Relaxed structures from a DFT study of interstitial C at the asymmetric 52.2° grain boundary (3 -4 0)/(2 -11 10) (Σ75) in bcc Mo

They can include metastable forms and reference structures, such as a clean host or a free molecule. Learned potentials proposed many of the starting structures, and made any amorphous part.

The boundary with its guests taken out again (Mo294), relaxed in r2SCAN:
294
Lattice="9.4523 0 -0.0006 -3.1508 15.7539 -0.0127 2.8019 -1.0404 31.342" pbc="T T T"
Mo -1.575 7.877 0
Mo 1.575 7.875 0.005
Mo 4.724 7.853 -0.006
Mo 0.03 5.672 0.308
Mo 3.179 5.676 0.3
Mo 6.327 5.672 0.3
Mo 1.614 3.466 0.606
Mo 4.763 3.466 0.61
Mo 7.914 3.464 0.616
Mo 0.013 1.252 0.932
Mo 3.171 1.252 0.928
Mo 6.312 1.252 0.932
Mo -1.594 14.807 1.268
Mo 1.553 14.809 1.284
Mo 4.701 14.809 1.274
Mo -0.043 12.622 1.591
Mo 3.103 12.613 1.603
Mo 6.255 12.619 1.588
Mo -1.621 10.402 1.889
Mo 1.537 10.403 1.91
Mo 4.683 10.406 1.904
Mo 0.005 8.179 2.204
Mo 3.152 8.18 2.218
Mo 6.288 8.177 2.206
Mo 1.618 5.975 2.532
Mo 4.764 5.991 2.527
Mo 7.919 5.981 2.524
Mo 0.06 3.797 2.804
Mo 3.214 3.804 2.795
Mo 6.364 3.805 2.801
Mo 1.621 1.565 3.086
Mo 4.77 1.564 3.11
Mo 7.907 1.554 3.114
Mo -0.042 15.105 3.521
Mo 3.093 15.111 3.531
Mo 6.252 15.108 3.495
Mo -1.658 12.945 3.795
Mo 1.489 12.974 3.837
Mo 4.64 12.963 3.812
Mo 3.067 10.717 4.094
Mo 6.211 10.746 4.068
Mo -0.084 10.753 4.056
Mo 7.845 8.472 4.341
Mo 1.61 8.452 4.404
Mo 4.704 8.487 4.426
Mo 0.088 6.243 4.807
Mo 3.238 6.274 4.783
Mo 6.393 6.255 4.779
Mo 1.718 4.095 5.023
Mo 4.865 4.124 5.004
Mo 8.017 4.109 5.025
Mo 0.136 1.881 5.161
Mo 3.281 1.892 5.174
Mo 6.411 1.899 5.199
Mo -1.737 15.41 5.725
Mo 4.503 15.37 5.859
Mo 1.376 15.389 6.046
Mo 2.902 13.232 6.112
Mo -0.238 13.255 6.136
Mo 6.102 13.32 6.101
Mo 1.394 11.013 6.201
Mo 4.555 11.103 6.212
Mo 7.669 11.068 6.208
Mo -0.096 8.785 6.318
Mo 6.265 8.747 6.456
Mo 3.185 8.735 6.648
Mo 4.957 6.557 7.122
Mo 8.218 1.898 7.212
Mo 3.469 4.297 7.217
Mo 1.81 6.386 7.228
Mo 8.13 6.584 7.201
Mo 1.985 1.899 7.263
Mo 5.123 2.178 7.326
Mo 0.293 4.174 7.25
Mo 6.652 4.408 7.285
Mo 1.092 8.805 8.388
Mo 7.853 9.462 8.426
Mo 5.223 10.163 8.451
Mo 2.648 11.05 8.45
Mo -0.04 11.685 8.495
Mo 6.786 12.391 8.501
Mo 4.202 13.221 8.491
Mo 1.491 13.911 8.582
Mo -1.151 14.683 8.585
Mo 5.682 15.404 8.721
Mo 6.172 0.311 8.93
Mo 3.478 1.019 9.202
Mo 0.715 1.915 9.391
Mo 7.559 2.716 9.444
Mo 2.29 4.106 9.533
Mo 4.94 3.389 9.558
Mo 9.129 4.917 9.649
Mo 6.506 5.617 9.7
Mo 3.93 6.295 9.695
Mo 1.379 6.961 10.094
Mo 8.245 7.722 10.189
Mo 5.622 8.418 10.224
Mo 3.065 9.211 10.397
Mo 0.435 10.012 10.58
Mo 7.26 10.717 10.632
Mo 4.641 11.454 10.672
Mo 2.012 12.216 10.747
Mo -0.642 12.938 10.797
Mo 6.19 13.672 10.858
Mo 3.557 14.396 10.958
Mo 0.9 15.09 11.089
Mo 1.394 0.074 11.225
Mo 8.192 0.809 11.334
Mo 5.565 1.539 11.452
Mo 2.919 2.276 11.584
Mo 9.737 3.039 11.7
Mo 7.108 3.773 11.788
Mo 4.476 4.512 11.858
Mo 1.877 5.225 11.983
Mo 8.695 5.96 12.116
Mo 6.087 6.69 12.188
Mo 3.495 7.436 12.312
Mo 0.881 8.176 12.467
Mo 7.709 8.916 12.562
Mo 5.116 9.65 12.657
Mo 2.517 10.401 12.765
Mo -0.122 11.154 12.869
Mo 6.697 11.891 12.949
Mo 4.078 12.616 13.033
Mo 1.439 13.345 13.131
Mo -1.202 14.081 13.228
Mo 5.611 14.804 13.329
Mo 6.123 -0.225 13.438
Mo 3.491 0.51 13.552
Mo 10.297 1.238 13.66
Mo 7.66 1.971 13.767
Mo 5.034 2.709 13.875
Mo 2.413 3.446 13.979
Mo 9.234 4.182 14.087
Mo 6.606 4.916 14.193
Mo 3.999 5.654 14.292
Mo 1.386 6.39 14.413
Mo 8.214 7.126 14.523
Mo 5.601 7.868 14.629
Mo 2.998 8.61 14.74
Mo 0.377 9.352 14.85
Mo 7.201 10.09 14.957
Mo 4.587 10.829 15.057
Mo 1.966 11.565 15.16
Mo -0.667 12.3 15.26
Mo 6.154 13.032 15.361
Mo 3.521 13.763 15.46
Mo 0.887 14.492 15.564
Mo 7.701 15.221 15.657
Mo 8.214 0.196 15.777
Mo 5.58 0.925 15.881
Mo 2.947 1.656 15.98
Mo 9.768 2.388 16.081
Mo 7.136 3.123 16.182
Mo 4.514 3.859 16.285
Mo 1.9 4.598 16.385
Mo 8.725 5.336 16.491
Mo 6.103 6.078 16.602
Mo 3.5 6.82 16.712
Mo 0.887 7.562 16.818
Mo 7.715 8.298 16.928
Mo 5.102 9.033 17.049
Mo 2.496 9.772 17.148
Mo -0.133 10.506 17.254
Mo 6.689 11.242 17.362
Mo 4.067 11.979 17.466
Mo 1.441 12.717 17.574
Mo -1.195 13.45 17.681
Mo 5.611 14.178 17.79
Mo 2.978 14.913 17.903
Mo 3.49 -0.116 18.012
Mo 10.304 0.606 18.113
Mo 7.662 1.343 18.21
Mo 5.024 2.072 18.308
Mo 2.404 2.797 18.392
Mo 9.224 3.534 18.472
Mo 6.584 4.286 18.577
Mo 3.985 5.037 18.684
Mo 1.392 5.772 18.779
Mo 8.22 6.512 18.875
Mo 5.606 7.252 19.029
Mo 3.014 7.998 19.153
Mo 0.406 8.728 19.225
Mo 7.224 9.463 19.358
Mo 4.625 10.176 19.483
Mo 1.993 10.915 19.554
Mo -0.636 11.649 19.642
Mo 6.182 12.412 19.757
Mo 3.536 13.149 19.89
Mo 0.91 13.879 20.007
Mo 7.707 14.613 20.116
Mo 8.202 -0.403 20.253
Mo 5.545 0.292 20.384
Mo 2.911 1.016 20.484
Mo 9.743 1.75 20.545
Mo 7.089 2.472 20.594
Mo 4.46 3.234 20.669
Mo 1.842 3.971 20.709
Mo 8.666 4.676 20.761
Mo 6.037 5.477 20.944
Mo 3.48 6.27 21.117
Mo 0.856 6.966 21.152
Mo 7.723 7.727 21.247
Mo 5.171 8.393 21.646
Mo 2.595 9.071 21.641
Mo -0.028 9.771 21.692
Mo 6.811 10.582 21.808
Mo 4.161 11.299 21.783
Mo 1.542 11.972 21.897
Mo 8.386 12.773 21.95
Mo 5.623 13.669 22.139
Mo 2.929 14.377 22.412
Mo 3.419 -0.716 22.62
Mo 10.252 0.005 22.756
Mo 7.61 0.777 22.759
Mo 2.316 2.297 22.84
Mo 9.142 3.003 22.846
Mo 4.9 1.467 22.85
Mo 6.454 3.638 22.891
Mo 3.878 4.525 22.89
Mo 1.249 5.226 22.916
Mo 8.009 5.883 22.953
Mo 3.978 12.51 24.015
Mo 0.971 8.104 24.14
Mo 7.292 8.302 24.114
Mo 2.449 10.28 24.056
Mo 5.632 10.39 24.125
Mo 8.809 10.514 24.091
Mo 0.883 12.79 24.129
Mo 7.116 12.789 24.078
Mo 4.144 8.131 24.219
Mo 5.916 5.953 24.694
Mo 2.837 5.941 24.886
Mo 9.197 5.902 25.024
Mo 1.432 3.62 25.133
Mo 4.547 3.585 25.13
Mo 7.707 3.675 25.141
Mo 2.999 1.368 25.24
Mo 9.339 1.433 25.205
Mo 6.199 1.456 25.229
Mo 7.725 -0.701 25.296
Mo 4.598 -0.682 25.483
Mo 10.838 -0.722 25.616
Mo 2.691 12.789 26.142
Mo 5.82 12.796 26.168
Mo 8.965 12.807 26.18
Mo 1.084 10.579 26.317
Mo 4.236 10.564 26.338
Mo 7.383 10.593 26.319
Mo 9.013 8.445 26.534
Mo 2.708 8.433 26.562
Mo 5.863 8.413 26.559
Mo 4.398 6.201 26.915
Mo 7.491 6.236 26.937
Mo 1.256 6.216 27.001
Mo 6.035 3.97 27.247
Mo 2.891 3.942 27.273
Mo 9.185 3.935 27.286
Mo 4.462 1.725 27.529
Mo 7.612 1.714 27.504
Mo 10.759 1.743 27.547
Mo 2.849 -0.421 27.847
Mo 6.008 -0.423 27.811
Mo 9.143 -0.418 27.82
Mo 1.195 13.134 28.227
Mo 4.331 13.124 28.231
Mo 7.48 13.123 28.256
Mo 2.737 10.883 28.54
Mo 5.888 10.884 28.547
Mo 9.041 10.891 28.537
Mo 1.182 8.706 28.818
Mo 4.337 8.697 28.814
Mo 7.483 8.713 28.809
Mo 2.813 6.51 29.136
Mo 5.949 6.508 29.123
Mo 9.096 6.509 29.137
Mo 4.419 4.282 29.437
Mo 7.564 4.285 29.431
Mo 10.722 4.286 29.452
Mo 5.999 2.075 29.738
Mo 2.846 2.068 29.753
Mo 9.144 2.066 29.75
Mo 4.4 -0.121 30.067
Mo 7.548 -0.121 30.057
Mo 10.695 -0.12 30.073
Mo 2.789 13.436 30.409
Mo 5.93 13.436 30.413
Mo 9.088 13.436 30.409
Mo 1.188 11.224 30.725
Mo 4.338 11.222 30.731
Mo 7.487 11.222 30.735
Mo 2.774 9.016 31.041
Mo 5.922 9.012 31.041
Mo 9.071 9.016 31.034
